Relaxed structures from a DFT study of these cases:
- an O vacancy with added N near the interface of amorphous HfO2 on amorphous InGa3Zn2O8
- an O vacancy near the interface of amorphous HfO2 on amorphous InGa3Zn2O8

They can include metastable forms and reference structures, such as a clean host or a free molecule. Learned potentials proposed many of the starting structures, and made any amorphous part.

A periodic cell (Ga30Hf40In10NO159Zn20, charge +3, net moment 2 μB), relaxed in r2SCAN:
260
Lattice="11 0 0 0 11 0 0 0 25.96" pbc="T T T"
O 6.315 8.405 0.002
Ga 0.858 4.923 0.185
O 0.571 1.392 0.455
Ga 1.811 9.374 0.58
O 4.378 10.956 0.649
O 4.507 5.748 0.762
O 0.557 8.054 0.819
Zn 4.813 1.861 0.94
O 3.448 8.474 0.932
In 9.645 2.465 1.037
O 10.253 5.871 0.961
O 7.702 9.964 1.356
O 1.805 5.61 1.673
O 7.191 5.876 1.703
Zn 7.276 0.85 1.763
Zn 7.107 7.974 1.778
In 9.784 9.846 1.874
Zn 5.701 4.583 2.032
O 0.999 10.372 1.968
O 3.164 1.976 2.078
Ga 4.535 9.792 2.115
Ga 1.378 1.324 2.167
O 6.194 2.638 2.157
Zn 2.656 3.854 2.246
Ga 0.447 6.842 2.304
In 3.442 6.824 2.446
O 9.085 7.831 2.366
O 9.352 0.896 2.473
O 0.761 3.146 2.524
Ga 8.893 5.579 2.532
O 8.876 3.701 2.558
O 5.273 8.104 2.844
O 5.776 0.089 3.02
O 1.656 7.901 3.228
O 4.099 4.776 3.269
O 3.352 10.23 3.475
O 10.55 5.82 3.581
Zn 4.072 1.099 3.665
Zn 7.494 2.905 3.651
Ga 1.531 9.73 3.743
Ga 0.245 4.156 3.986
O 1.15 0.791 4.071
O 10.228 9.698 4.133
O 8.101 6.077 4.256
In 10.042 0.871 4.503
In 9.002 7.956 4.508
Ga 6.699 10.656 4.524
O 3.581 6.89 4.705
Ga 5.459 7.849 4.704
O 7.072 8.9 4.779
O 7.954 1.036 4.92
Ga 3.508 5.006 5.021
O 3.63 2.207 5.137
O 10.224 3.023 5.054
O 1.688 4.661 5.077
O 6.577 3.599 5.17
Ga 7.23 5.236 5.591
O 1.628 9.367 5.606
O 5.869 6.427 5.794
Ga 2.715 7.97 5.933
O 5.805 0.254 6.032
In 1.908 1.396 5.966
Zn 5.002 2.957 6.214
O 4.487 8.691 6.259
O 10.823 0.428 6.549
O 9.668 7.893 6.506
Zn 10.902 9.383 6.458
Ga 7.407 1.19 6.729
Ga 10.316 3.381 6.846
O 3.83 4.579 6.832
Zn 1.565 5.172 7.017
Ga 4.647 10.336 7.109
O 8.122 5.17 7.225
O 3.007 0.171 7.322
O 1.062 2.81 7.28
O 1.999 7.081 7.367
Zn 5.408 7.255 7.438
O 10.685 5.064 7.488
O 6.242 2.323 7.597
O 8.999 2.304 7.628
Ga 9.442 6.455 7.612
O 8.266 10.747 7.633
Ga 9.891 0.548 8.185
O 7.172 7.557 8.364
Ga 7.45 9.354 8.555
O 0.173 9.84 8.582
O 5.7 10.031 8.617
In 7.576 3.702 8.655
Ga 1.995 10.405 8.68
Ga 4.029 4.68 8.775
Zn 1.636 2.667 9.038
O 4.384 6.74 8.969
O 3.667 2.834 9.095
O 3.187 9.107 9.129
Zn 5.393 1.696 9.217
Ga 2.546 7.264 9.178
O 5.821 4.651 9.26
O 9.847 7.07 9.373
O 2.328 5.344 9.506
O 1.817 0.749 9.882
O 9.863 0.996 10.011
In 6.289 6.53 10.035
Ga 10.596 8.729 10.004
O 8.673 9.435 10.037
O 7.085 2.292 10.184
Ga 4.553 9.743 10.318
O 8.252 4.827 10.436
O 4.694 0.55 10.537
O 1.216 7.767 10.486
Ga 9.656 5.923 10.771
Ga 8.277 1.162 10.937
O 1.206 3.078 10.867
O 6.071 8.631 10.919
Zn 0.444 0.408 11.131
In 3.272 1.973 11.095
Ga 1.926 4.849 11.305
Ga 7.607 9.37 11.517
O 3.581 4.006 11.645
O 0.009 5.198 11.689
O 10.974 9.555 11.746
Zn 7.456 3.698 11.835
O 3.708 9.126 11.92
O 5.638 6.261 11.959
N 8.463 6.957 12.134
O 7.383 0.019 12.164
In 10.591 2.98 12.345
O 8.639 2.191 12.436
Ga 1.297 8.045 12.381
Ga 4.878 4.767 12.601
O 2.175 6.303 12.736
Zn 5.109 7.977 12.653
O 8.257 8.035 12.746
O 3.22 1.115 12.938
O 0.349 1.086 12.967
O 6.155 3.575 13.195
O 10.807 7.431 13.449
Zn 3.334 10.236 13.426
Zn 10.387 10.365 13.431
O 1.284 3.651 13.519
O 9.642 4.275 13.786
Hf 0.275 5.49 13.889
O 2.171 8.61 14.046
Hf 7.345 1.006 14.119
Hf 1.98 1.921 14.261
O 4.299 5.226 14.321
O 8.827 10.797 14.544
O 4.995 7.935 14.596
Hf 3.18 6.879 14.664
O 5.723 1.869 15.107
Zn 9.824 7.895 15.058
O 6.18 10.487 15.124
O 0.148 10.264 15.189
O 8.556 2.182 15.329
Hf 5.328 3.804 15.317
O 1.677 5.677 15.338
O 2.95 10.956 15.269
O 3.219 2.887 15.556
O 7.054 4.915 15.694
O 10.106 5.916 15.652
Hf 8.932 4.186 15.753
O 0.734 1.752 15.866
O 8.162 8.119 15.995
Hf 9.952 0.773 16.073
Hf 1.649 9.424 16.139
Hf 6.194 8.672 16.173
Hf 4.702 0.507 16.312
O 2.742 7.633 16.555
O 0.005 8.059 16.747
O 0.008 3.987 16.964
Hf 0.693 6.125 17.093
Hf 1.881 2.945 17.227
O 4.662 9.624 17.181
O 5.281 3.957 17.291
O 5.526 7.108 17.411
O 9.845 10.368 17.548
O 8.459 4.263 17.718
O 5.985 1.048 17.764
O 9.612 1.823 17.848
O 3.51 1.713 17.88
Hf 6.782 5.478 17.9
Hf 8.949 8.512 17.885
O 2.112 10.158 17.866
O 2.187 4.806 18.023
O 7.19 9.494 18.045
Hf 3.733 7.991 18.389
O 1.067 1.786 18.7
O 8.165 6.782 18.689
Hf 5.266 2.722 18.929
Hf 10.107 3.611 18.864
O 10.765 5.718 18.881
O 1.731 7.502 19.008
Hf 10.202 0.455 19.235
Hf 2.704 0.459 19.378
Hf 6.579 10.981 19.421
O 6.187 4.601 19.599
O 3.935 6.361 19.606
O 10.116 8.346 19.566
O 7.001 2.035 19.853
Hf 1.829 5.6 19.939
O 3.62 9.397 19.924
O 4.673 0.929 20.072
O 8.505 10.743 20.128
O 8.897 4.474 20.243
O 0.851 10.677 20.164
O 0.754 3.919 20.351
O 9.905 2.06 20.474
O 4.128 3.426 20.461
Hf 9.465 6.431 20.455
Hf 0.882 8.696 20.532
O 6.252 9.811 21.082
O 2.351 1.57 21.18
Hf 4.769 5.302 21.226
Hf 7.616 3.304 21.3
O 0.416 6.733 21.29
O 8.096 7.669 21.333
Hf 0.573 2.336 21.577
O 2.714 5.635 21.747
Hf 4.428 9.044 21.852
Hf 8.206 9.607 21.88
O 5.334 7.187 22.011
O 2.338 8.44 22.036
O 10.34 9.444 21.978
Hf 4.188 2.007 22.061
O 6.641 4.902 22.084
O 9.149 5.678 22.445
O 6.212 2.16 22.501
O 4.189 10.953 22.532
O 4.226 3.983 22.927
O 8.695 2.849 22.959
Hf 7.278 6.676 22.964
Hf 1.682 6.794 23.087
O 0.506 3.503 23.189
O 0.449 0.969 23.283
O 7.312 8.688 23.547
O 8.735 10.782 23.52
Hf 10.724 10.176 23.791
Hf 9.657 4.406 23.913
O 0.414 8.234 23.998
O 4.275 8.908 24.019
O 3.186 1.735 24.073
Hf 7.109 2.191 24.39
O 3.127 6.357 24.42
O 0.341 5.821 24.507
O 5.816 5.965 24.505
O 6.083 0.308 24.633
Hf 3.939 10.851 24.564
Hf 1.28 2.199 24.727
O 8.546 6.47 24.715
Hf 4.157 4.493 24.81
O 1.913 10.354 25.003
O 8.094 3.855 25.168
Hf 7.525 9.994 25.183
O 5.455 3.018 25.4
Hf 10.213 7.384 25.395
Hf 4.664 7.47 25.378
O 9.629 9.419 25.529
O 10.704 3.537 25.566
O 2.363 3.835 25.606
Zn 7.237 5.446 25.813
O 8.172 1.223 25.896

A periodic cell (Ga30Hf40In10NO159Zn20, charge +1), relaxed in r2SCAN:
260
Lattice="11 0 0 0 11 0 0 0 25.96" pbc="T T T"
O 6.317 8.398 -0.002
Ga 0.872 4.866 0.198
O 0.608 1.334 0.383
Ga 1.822 9.359 0.569
O 4.521 5.755 0.73
O 4.33 10.987 0.672
O 0.579 8.027 0.81
O 3.47 8.47 0.929
Zn 4.765 1.898 0.979
O 10.272 5.85 0.961
In 9.705 2.465 1.093
O 7.694 9.977 1.333
O 1.829 5.528 1.694
O 7.189 5.885 1.707
Zn 7.278 0.862 1.754
Zn 7.089 7.989 1.791
In 9.775 9.838 1.857
O 1.005 10.36 1.949
Ga 1.378 1.304 2.126
Zn 5.729 4.579 2.05
Ga 4.53 9.783 2.118
O 3.136 2.031 2.153
O 6.208 2.62 2.16
Ga 0.494 6.79 2.289
O 0.579 3.054 2.389
In 3.471 6.793 2.441
O 9.049 7.816 2.365
O 9.335 0.882 2.487
O 8.876 3.735 2.587
Ga 8.879 5.623 2.556
Zn 2.6 3.849 2.662
O 5.271 8.09 2.869
O 5.781 0.064 3.039
O 1.685 7.876 3.194
O 4.241 4.87 3.319
O 3.337 10.204 3.468
O 10.561 5.815 3.579
Zn 4.069 1.05 3.675
Zn 7.505 2.91 3.668
Ga 1.51 9.698 3.737
Ga 0.144 4.088 3.887
O 1.153 0.781 4.06
O 10.263 9.681 4.068
O 8.125 6.089 4.31
In 10.052 0.83 4.525
In 9.03 7.968 4.523
O 1.873 4.347 4.564
Ga 6.711 10.664 4.558
Ga 5.477 7.829 4.734
O 3.555 6.919 4.765
O 7.086 8.896 4.774
O 7.971 1.037 4.956
O 10.229 2.978 5.041
O 6.573 3.655 5.136
Ga 3.515 5.058 5.061
O 3.682 2.097 5.189
O 1.625 9.357 5.601
Ga 7.283 5.235 5.674
O 5.874 6.399 5.828
In 1.92 1.337 5.969
Ga 2.746 8.008 6.015
O 5.846 0.25 6.077
Zn 5.035 2.946 6.17
O 4.532 8.701 6.303
O 9.722 7.899 6.496
O 10.852 0.416 6.589
Zn 10.956 9.377 6.585
Ga 7.436 1.21 6.794
Ga 10.404 3.382 6.816
O 3.714 4.603 6.879
O 10.85 5.112 7.215
Ga 4.688 10.343 7.161
O 1.145 2.811 7.268
O 8.205 5.146 7.304
O 3.018 0.127 7.358
Zn 1.754 5.159 7.437
O 6.27 2.427 7.549
O 2.034 7.167 7.469
Zn 5.507 7.283 7.476
O 9.096 2.32 7.617
Ga 9.568 6.423 7.572
O 8.321 10.751 7.663
Ga 9.9 0.612 8.252
O 7.155 7.656 8.417
O 0.251 9.812 8.618
Ga 7.468 9.43 8.671
O 5.741 10.214 8.683
In 7.706 3.61 8.841
Ga 2.06 10.356 8.756
Ga 4.216 4.688 8.87
O 4.46 6.666 8.948
Zn 1.738 2.594 9.018
O 3.771 2.86 9.133
Zn 5.433 1.581 9.164
O 3.328 9.123 9.211
O 9.989 6.969 9.314
Ga 2.67 7.299 9.26
O 6.007 4.667 9.473
O 2.389 5.339 9.491
O 7.233 1.804 9.798
O 1.895 0.734 9.92
Ga 10.631 8.672 10.001
O 9.909 0.981 10.097
O 8.762 9.321 10.093
In 6.345 6.636 10.209
O 8.946 4.154 10.5
O 1.298 7.808 10.505
Ga 4.622 9.832 10.457
O 4.767 0.631 10.689
O 1.183 3.09 10.785
Ga 9.597 5.881 10.758
Ga 8.259 1.105 11.041
O 6.114 8.741 10.959
In 3.304 1.99 11.139
Zn 0.495 0.419 11.168
Ga 1.883 4.838 11.276
O 0.075 5.293 11.671
N 8.007 6.389 11.707
Ga 7.786 9.105 11.65
O 3.481 3.974 11.762
O 4.988 6.456 11.798
O 0.014 9.566 11.779
In 10.385 3.07 12.041
O 3.734 9.236 12.017
O 7.628 10.803 12.269
Ga 1.241 8.072 12.404
O 8.391 2.191 12.534
Zn 7.816 4.466 12.516
Ga 4.783 4.887 12.589
O 7.962 7.555 12.674
Zn 5.155 8.098 12.744
O 2.116 6.343 12.796
O 2.977 1.077 12.931
O 0.123 1.224 12.911
O 6.157 3.871 13.225
O 10.676 7.425 13.346
Zn 10.332 10.411 13.429
O 1.106 3.67 13.46
Zn 3.282 10.252 13.528
O 9.47 4.381 13.662
Hf 0.245 5.518 13.821
Hf 7.413 1.015 14.081
O 2.065 8.626 14.083
Hf 1.787 1.988 14.201
O 4.22 5.25 14.366
Zn 9.157 7.542 14.496
Hf 3.139 6.917 14.657
O 4.954 7.969 14.669
O 8.815 10.762 14.669
O 5.719 1.903 14.97
O 0.248 10.47 15.119
O 6.127 10.495 15.143
O 8.581 2.209 15.319
Hf 5.324 3.842 15.255
O 1.619 5.703 15.316
O 2.996 10.875 15.36
O 3.156 2.862 15.494
O 10.036 5.935 15.576
O 7.068 4.949 15.686
Hf 8.945 4.181 15.787
O 0.685 1.85 15.889
O 8.071 8.045 15.93
Hf 9.949 0.801 16.09
Hf 1.535 9.411 16.148
Hf 6.164 8.732 16.232
Hf 4.711 0.565 16.252
O 2.72 7.662 16.558
O 10.97 8.061 16.761
O 10.938 4.025 16.945
Hf 0.634 6.144 17.04
Hf 1.888 2.96 17.199
O 5.278 3.978 17.245
O 4.723 9.725 17.353
O 5.486 7.159 17.459
O 9.95 10.371 17.537
O 6.02 1.131 17.703
O 8.42 4.26 17.719
Hf 9.063 8.479 17.753
O 3.504 1.756 17.865
O 9.569 1.826 17.873
Hf 6.758 5.526 17.862
O 2.106 10.098 17.889
O 2.146 4.828 17.987
O 7.313 9.55 17.952
Hf 3.682 8.058 18.38
O 8.193 6.808 18.618
O 1.056 1.785 18.674
Hf 5.272 2.748 18.889
Hf 10.086 3.623 18.864
O 10.746 5.732 18.866
O 1.696 7.524 19.006
Hf 10.175 0.45 19.245
Hf 2.699 0.461 19.343
Hf 6.567 10.979 19.328
O 10.106 8.382 19.537
O 6.146 4.661 19.551
O 3.882 6.394 19.605
O 6.982 2.054 19.848
Hf 1.805 5.625 19.904
O 4.676 0.915 20.011
O 3.505 9.413 19.978
O 8.468 10.78 20.126
O 8.875 4.494 20.233
O 0.831 10.718 20.188
O 0.747 3.921 20.319
Hf 9.452 6.46 20.422
O 9.89 2.078 20.474
O 4.15 3.42 20.452
Hf 0.894 8.722 20.517
O 6.222 9.783 20.991
O 2.375 1.573 21.154
Hf 4.749 5.311 21.193
Hf 7.622 3.291 21.304
O 0.397 6.752 21.265
O 8.072 7.671 21.307
Hf 0.586 2.325 21.534
O 2.682 5.611 21.727
Hf 4.415 9.049 21.844
Hf 8.171 9.609 21.842
Hf 4.204 2.007 22.044
O 6.632 4.901 22.045
O 5.317 7.185 21.992
O 10.308 9.443 21.955
O 2.318 8.433 22.06
O 9.137 5.684 22.437
O 6.221 2.154 22.512
O 4.228 10.957 22.527
O 4.231 3.982 22.916
Hf 7.264 6.671 22.946
O 8.693 2.835 22.962
O 0.48 3.49 23.143
Hf 1.663 6.774 23.07
O 0.453 0.943 23.238
O 7.264 8.697 23.51
O 8.72 10.762 23.507
Hf 10.709 10.162 23.767
Hf 9.654 4.403 23.896
O 3.181 1.714 24.041
O 0.38 8.214 23.971
O 4.288 8.917 24.009
Hf 7.108 2.209 24.412
O 3.125 6.37 24.396
O 0.338 5.798 24.509
O 5.817 5.978 24.475
Hf 3.943 10.854 24.564
O 6.085 0.308 24.668
Hf 1.271 2.191 24.679
O 8.534 6.519 24.708
Hf 4.146 4.495 24.802
O 1.934 10.301 24.973
O 8.051 3.912 25.114
Hf 7.524 9.98 25.164
O 5.431 3.015 25.413
Hf 10.223 7.364 25.396
Hf 4.662 7.469 25.36
O 10.684 3.511 25.542
O 2.34 3.833 25.495
O 9.633 9.412 25.529
Zn 7.228 5.494 25.81
O 8.198 1.268 25.897

A periodic cell (Ga30Hf40In10NO159Zn20, charge +3), relaxed in r2SCAN:
260
Lattice="11 0 0 0 11 0 0 0 25.96" pbc="T T T"
O 6.33 8.4 0.007
Ga 0.868 4.938 0.179
O 0.58 1.402 0.447
Ga 1.826 9.376 0.569
O 4.391 10.949 0.654
O 4.526 5.754 0.755
O 0.579 8.049 0.825
Zn 4.831 1.857 0.944
O 3.458 8.469 0.931
In 9.671 2.459 1.047
O 10.268 5.876 0.959
O 7.704 9.966 1.364
O 1.824 5.606 1.67
O 7.199 5.868 1.714
Zn 7.292 0.85 1.786
Zn 7.114 7.971 1.79
In 9.784 9.841 1.876
O 1.006 10.371 1.948
Zn 5.718 4.568 2.031
O 3.172 1.963 2.069
Ga 4.541 9.778 2.119
Ga 1.386 1.314 2.16
O 6.211 2.622 2.173
Zn 2.661 3.842 2.233
Ga 0.468 6.828 2.308
In 3.465 6.81 2.442
O 9.084 7.808 2.365
O 9.358 0.893 2.487
O 0.779 3.136 2.539
O 8.897 3.703 2.549
Ga 8.909 5.58 2.537
O 5.289 8.094 2.846
O 5.784 0.067 3.036
O 1.671 7.88 3.249
O 4.11 4.744 3.262
O 3.342 10.204 3.466
Zn 4.082 1.07 3.643
O 10.575 5.799 3.583
Zn 7.536 2.907 3.653
Ga 1.503 9.715 3.729
Ga 0.265 4.135 4.014
O 1.146 0.762 4.061
O 10.263 9.666 4.085
O 8.132 6.054 4.275
In 10.051 0.82 4.524
In 9.042 7.932 4.519
Ga 6.708 10.635 4.541
O 3.625 6.865 4.69
Ga 5.5 7.828 4.705
O 7.107 8.88 4.768
O 7.977 0.991 4.952
Ga 3.525 4.977 5.017
O 3.653 2.119 5.149
O 10.235 2.975 5.052
O 1.706 4.654 5.113
O 6.643 3.573 5.187
Ga 7.264 5.221 5.621
O 1.633 9.379 5.601
O 5.909 6.421 5.804
Ga 2.731 7.973 5.863
In 1.938 1.266 5.951
O 5.828 0.215 6.062
Zn 5.065 2.871 6.168
O 4.506 8.668 6.267
O 9.71 7.831 6.511
O 10.822 0.337 6.591
Zn 10.955 9.296 6.569
Ga 7.449 1.144 6.765
O 3.955 4.499 6.774
Ga 10.362 3.277 6.852
Zn 1.561 5.148 7.06
Ga 4.662 10.304 7.136
O 1.109 2.711 7.239
O 8.093 5.198 7.293
O 1.993 7.103 7.296
O 2.999 0.094 7.369
Zn 5.406 7.224 7.444
O 10.68 4.974 7.458
O 6.272 2.28 7.614
Ga 9.504 6.401 7.645
O 9.025 2.253 7.661
O 8.279 10.696 7.678
Ga 9.911 0.453 8.248
O 7.083 7.589 8.453
In 7.59 3.682 8.665
Ga 4.075 4.584 8.681
Ga 7.443 9.362 8.657
O 0.172 9.756 8.691
O 5.711 10.119 8.675
Ga 1.993 10.278 8.723
Zn 1.741 2.384 8.944
O 4.359 6.62 8.941
O 3.716 2.747 9.12
Ga 2.567 7.215 9.083
O 3.272 9.049 9.149
Zn 5.458 1.585 9.236
O 2.255 5.202 9.181
O 5.818 4.572 9.302
O 9.859 6.989 9.382
O 1.954 0.629 9.932
O 9.879 0.945 10.066
In 6.28 6.468 10.062
O 8.672 9.434 10.111
O 7.138 2.263 10.181
Ga 10.565 8.611 10.212
O 1.312 7.665 10.43
Ga 4.569 9.755 10.359
O 8.111 4.972 10.565
O 4.783 0.538 10.678
O 1.056 2.892 10.729
Ga 1.725 4.636 10.865
Ga 9.603 5.961 10.907
Ga 8.285 1.106 10.982
O 6.024 8.682 11.039
In 3.335 1.958 11.132
Zn 0.509 0.485 11.151
O 3.348 4.069 11.563
O 0.106 5.154 11.605
Ga 7.665 9.265 11.641
Zn 7.296 3.664 11.812
O 0.321 9.601 11.805
O 5.444 6.296 11.907
O 3.55 9.108 11.97
N 9.618 7.506 12.082
Ga 1.78 8.266 12.187
O 7.421 10.969 12.21
In 10.521 2.985 12.36
O 8.544 2.214 12.468
Ga 4.625 4.844 12.558
O 8.389 7.93 12.676
Zn 5.138 7.995 12.705
O 2.153 6.532 12.909
O 0.296 1.139 12.996
O 3.174 1.095 12.957
O 5.894 3.607 13.066
O 10.51 7.423 13.197
O 1.251 3.635 13.546
Zn 10.49 10.335 13.45
Zn 3.363 10.257 13.569
O 9.655 4.403 13.671
Hf 0.431 5.488 13.802
Hf 7.391 0.977 14.117
O 2.111 8.719 14.182
Hf 1.95 1.901 14.307
O 4.248 5.312 14.322
O 4.954 8.061 14.607
O 8.87 10.788 14.588
Hf 3.161 6.976 14.738
Zn 9.543 7.753 14.933
O 5.785 1.926 15.076
O 6.165 10.535 15.135
Hf 5.326 3.858 15.235
O 0.224 10.458 15.201
O 2.955 0.043 15.35
O 8.613 2.241 15.279
O 1.702 5.68 15.354
O 3.235 2.904 15.543
O 10.17 5.958 15.534
O 7.064 4.949 15.55
Hf 8.936 4.25 15.655
O 0.73 1.859 15.924
O 8.07 8.085 16.038
Hf 9.961 0.853 16.092
Hf 6.154 8.76 16.235
Hf 1.574 9.472 16.194
Hf 4.721 0.625 16.316
O 2.656 7.672 16.626
O 10.912 8.111 16.675
O 0.015 4.076 16.959
Hf 0.677 6.187 17.066
Hf 1.897 3.025 17.244
O 5.327 3.995 17.223
O 4.65 9.732 17.238
O 5.467 7.172 17.402
O 8.467 4.375 17.619
O 9.882 10.437 17.567
O 6.012 1.133 17.765
Hf 6.778 5.566 17.848
O 3.522 1.792 17.898
O 9.588 1.896 17.864
Hf 8.976 8.573 17.869
O 2.105 10.185 17.923
O 2.181 4.889 18.035
O 7.213 9.584 18.029
Hf 3.681 8.094 18.425
O 1.07 1.859 18.712
O 8.152 6.863 18.679
Hf 10.084 3.693 18.832
Hf 5.287 2.813 18.908
O 10.748 5.804 18.86
O 1.693 7.596 19.043
Hf 10.189 0.534 19.259
Hf 6.582 0.055 19.428
Hf 2.711 0.523 19.391
O 6.121 4.742 19.518
O 3.893 6.467 19.635
O 10.097 8.418 19.572
O 7.006 2.127 19.859
Hf 1.802 5.686 19.942
O 3.597 9.481 19.967
O 4.694 0.989 20.07
O 8.835 4.543 20.167
O 0.834 10.767 20.202
O 8.499 10.821 20.158
O 0.72 3.997 20.34
Hf 9.448 6.48 20.437
O 9.879 2.151 20.49
O 4.157 3.474 20.458
Hf 0.857 8.775 20.569
O 6.253 9.845 21.071
O 2.371 1.642 21.184
Hf 4.765 5.352 21.202
Hf 7.683 3.325 21.334
O 0.394 6.792 21.299
O 8.103 7.703 21.348
Hf 0.584 2.401 21.562
O 2.698 5.658 21.747
Hf 4.43 9.081 21.864
Hf 8.194 9.643 21.891
O 6.643 4.924 22.035
O 5.341 7.219 22.021
O 10.331 9.484 21.994
Hf 4.22 2.051 22.057
O 2.334 8.477 22.051
O 9.131 5.648 22.413
O 6.246 2.19 22.512
O 4.207 10.991 22.536
O 4.242 4.017 22.921
O 8.729 2.849 22.995
Hf 7.276 6.687 22.956
Hf 1.684 6.822 23.089
O 0.524 3.538 23.187
O 0.452 0.998 23.271
O 8.731 10.805 23.539
O 7.313 8.706 23.553
Hf 10.724 10.211 23.806
Hf 9.661 4.44 23.931
O 0.409 8.263 24.006
O 4.283 8.937 24.025
O 3.2 1.766 24.078
Hf 7.128 2.205 24.408
O 3.134 6.376 24.418
O 0.346 5.845 24.506
O 5.828 5.978 24.495
O 6.09 0.326 24.645
Hf 3.948 10.882 24.568
Hf 1.287 2.219 24.716
O 8.568 6.474 24.696
Hf 4.166 4.504 24.809
O 1.922 10.372 25
O 8.09 3.883 25.169
Hf 7.525 10.004 25.195
O 5.462 3.03 25.412
Hf 10.221 7.405 25.405
Hf 4.672 7.484 25.371
O 9.634 9.436 25.545
O 10.711 3.549 25.566
O 2.37 3.852 25.603
Zn 7.241 5.477 25.816
O 8.185 1.236 25.911
